Relaxed structures: Cs2InF5

One point defect at a time was put into Cs2InF5: F vacancy (5-fold site); In vacancy. The perfect cell has 32 atoms. Its lattice was held, and the atoms relaxed.

Cs2InF5 (P4/mmm), relaxed in PBEsol:
{"group": "P4/mmm", "cell": {"a": 6.615, "c": 4.249}, "sites": [["Cs", "2e", 0, 0.5, 0.5], ["F", "1b", 0, 0, 0.5], ["F", "4j", 0.22, 0.22, 0], ["In", "1a", 0, 0, 0]]}

Cs2InF5 (P4/mmm), relaxed in r2SCAN+rVV10:
{"group": "P4/mmm", "cell": {"a": 6.553, "c": 4.233}, "sites": [["Cs", "2e", 0, 0.5, 0.5], ["F", "1b", 0, 0, 0.5], ["F", "4j", 0.2214, 0.2214, 0], ["In", "1a", 0, 0, 0]]}

A neutral F vacancy (5-fold site) in Cs2InF5 (P4/mmm), 32-atom cell, spin-polarized, relaxed in HSE06:
{"group": "Imm2", "cell": {"a": 9.584, "b": 17.041, "c": 9.584}, "sites": [["Cs", "8e", 0.2364, 0.3699, 0.7404], ["Cs", "8e", 0.2474, 0.1219, 0.7535], ["F", "2a", 0, 0, 0.8019], ["F", "2b", 0, 0.5, 0.2097], ["F", "2b", 0, 0.5, 0.7806], ["F", "4c", 0.2148, 0.5, 0.9936], ["F", "4c", 0.2222, 0, 0.0067], ["F", "4d", 0, 0.1286, 0], ["F", "4d", 0, 0.2511, 0.7853], ["F", "4d", 0, 0.2537, 0.2153], ["F", "4d", 0, 0.3758, 0.9937], ["F", "8e", 0.2149, 0.2523, 0.9997], ["In", "2a", 0, 0, 0.0191], ["In", "2b", 0, 0.5, 0.9954], ["In", "4d", 0, 0.2514, 0.0012]]}

A neutral F vacancy (5-fold site) in Cs2InF5 (P4/mmm), 32-atom cell, spin-polarized, relaxed in PBEsol:
{"group": "Imm2", "cell": {"a": 9.356, "b": 16.995, "c": 9.356}, "sites": [["Cs", "8e", 0.2372, 0.3695, 0.7411], ["Cs", "8e", 0.2471, 0.1218, 0.7532], ["F", "2a", 0, 0, 0.7958], ["F", "2b", 0, 0.5, 0.2153], ["F", "2b", 0, 0.5, 0.7751], ["F", "4c", 0.2206, 0.5, 0.9934], ["F", "4c", 0.2281, 0, 0.0078], ["F", "4d", 0, 0.1282, 0.9991], ["F", "4d", 0, 0.251, 0.7798], ["F", "4d", 0, 0.253, 0.2215], ["F", "4d", 0, 0.3757, 0.9942], ["F", "8e", 0.2206, 0.2524, 0], ["In", "2a", 0, 0, 0.0194], ["In", "2b", 0, 0.5, 0.9953], ["In", "4d", 0, 0.2514, 0.0016]]}

A neutral F vacancy (5-fold site) in Cs2InF5 (P4/mmm), 32-atom cell, spin-polarized, relaxed in r2SCAN:
{"group": "Imm2", "cell": {"a": 9.425, "b": 16.988, "c": 9.425}, "sites": [["Cs", "8e", 0.2374, 0.37, 0.7411], ["Cs", "8e", 0.247, 0.1219, 0.7532], ["F", "2a", 0, 0, 0.7998], ["F", "2b", 0, 0.5, 0.2138], ["F", "2b", 0, 0.5, 0.7775], ["F", "4c", 0.2186, 0.5, 0.9934], ["F", "4c", 0.2256, 0, 0.0058], ["F", "4d", 0, 0.1281, 0.9974], ["F", "4d", 0, 0.2509, 0.7818], ["F", "4d", 0, 0.2518, 0.2192], ["F", "4d", 0, 0.3756, 0.9956], ["F", "8e", 0.2185, 0.2525, 0.9996], ["In", "2a", 0, 0, 0.0212], ["In", "2b", 0, 0.5, 0.9959], ["In", "4d", 0, 0.2512, 0.0013]]}

A neutral F vacancy (5-fold site) in Cs2InF5 (P4/mmm), 32-atom cell, spin-polarized, relaxed in r2SCAN+rVV10:
{"group": "Imm2", "cell": {"a": 9.267, "b": 16.932, "c": 9.267}, "sites": [["Cs", "8e", 0.2384, 0.3702, 0.7413], ["Cs", "8e", 0.247, 0.1219, 0.7529], ["F", "2a", 0, 0, 0.7981], ["F", "2b", 0, 0.5, 0.2171], ["F", "2b", 0, 0.5, 0.7743], ["F", "4c", 0.222, 0.5, 0.9929], ["F", "4c", 0.2286, 0, 0.0058], ["F", "4d", 0, 0.1279, 0.997], ["F", "4d", 0, 0.2507, 0.7785], ["F", "4d", 0, 0.2512, 0.2226], ["F", "4d", 0, 0.3756, 0.9965], ["F", "8e", 0.2219, 0.2526, 0.9995], ["In", "2a", 0, 0, 0.0231], ["In", "2b", 0, 0.5, 0.9959], ["In", "4d", 0, 0.2511, 0.0013]]}

A neutral In vacancy in Cs2InF5 (P4/mmm), 32-atom cell, spin-polarized, relaxed in HSE06:
{"group": "I4/mmm", "cell": {"a": 9.584, "c": 17.041}, "sites": [["Cs", "16m", 0.2451, 0.2451, 0.1294], ["F", "4e", 0, 0, 0.1331], ["F", "4e", 0, 0, 0.3766], ["F", "8i", 0, 0.1927, 0], ["F", "8j", 0, 0.216, 0.5], ["F", "16n", 0, 0.217, 0.257], ["In", "2b", 0, 0, 0.5], ["In", "4e", 0, 0, 0.2519]]}

A neutral In vacancy in Cs2InF5 (P4/mmm), 32-atom cell, spin-polarized, relaxed in PBEsol:
{"group": "I4/mmm", "cell": {"a": 9.356, "c": 16.995}, "sites": [["Cs", "16m", 0.2406, 0.2406, 0.1224], ["F", "4e", 0, 0, 0.1284], ["F", "4e", 0, 0, 0.3757], ["F", "8i", 0, 0.256, 0], ["F", "8j", 0, 0.2197, 0.5], ["F", "16n", 0, 0.2205, 0.2533], ["In", "2b", 0, 0, 0.5], ["In", "4e", 0, 0, 0.2506]]}

A neutral In vacancy in Cs2InF5 (P4/mmm), 32-atom cell, spin-polarized, relaxed in r2SCAN:
{"group": "I4/mmm", "cell": {"a": 9.425, "c": 16.988}, "sites": [["Cs", "16m", 0.244, 0.244, 0.1274], ["F", "4e", 0, 0, 0.13], ["F", "4e", 0, 0, 0.3761], ["F", "8i", 0, 0.1957, 0], ["F", "8j", 0, 0.2195, 0.5], ["F", "16n", 0, 0.22, 0.2549], ["In", "2b", 0, 0, 0.5], ["In", "4e", 0, 0, 0.251]]}

A neutral In vacancy in Cs2InF5 (P4/mmm), 32-atom cell, spin-polarized, relaxed in r2SCAN+rVV10:
{"group": "I4/mmm", "cell": {"a": 9.267, "c": 16.932}, "sites": [["Cs", "16m", 0.2434, 0.2434, 0.1272], ["F", "4e", 0, 0, 0.1305], ["F", "4e", 0, 0, 0.3764], ["F", "8i", 0, 0.1889, 0], ["F", "8j", 0, 0.2231, 0.5], ["F", "16n", 0, 0.2235, 0.2557], ["In", "2b", 0, 0, 0.5], ["In", "4e", 0, 0, 0.2514]]}
